Relaxed structures from a DFT study of gaseous [MgF2]2; name: magnesium difluoride dimer

They can include metastable forms and fragments. An ion may have rearranged or come apart. Learned potentials proposed many of the starting structures.

The neutral form of (MgF2)2 (4 F and 2 Mg atoms, singlet), relaxed in ωB97X-D3(BJ):
6
pbc="F F F"
Mg 1.07 -0.183 -0.926
F 2.395 -0.41 -2.055
F 0.35 1.195 0.168
Mg -1.07 0.183 0.926
F -2.397 0.41 2.053
F -0.349 -1.195 -0.167

The cation of (MgF2)2 (4 F and 2 Mg atoms, charge +1, doublet), relaxed in ωB97X-D3(BJ):
6
pbc="F F F"
Mg -1.194 -0.667 -0.161
F 0.172 -1.46 0.883
F -0.131 -0.033 -1.587
Mg 0.656 1.156 -0.349
F 1.542 -0.105 0.747
F -1.046 1.107 0.468

The anion of (MgF2)2 (4 F and 2 Mg atoms, charge -1, doublet), relaxed in ωB97X-D3(BJ):
6
pbc="F F F"
Mg 0.006 0.006 0.746
F 1.254 -0.824 -0.507
F -1.344 -0.685 -0.487
Mg -0.015 -0.013 -1.791
F 0.021 0.019 2.552
F 0.077 1.497 -0.513
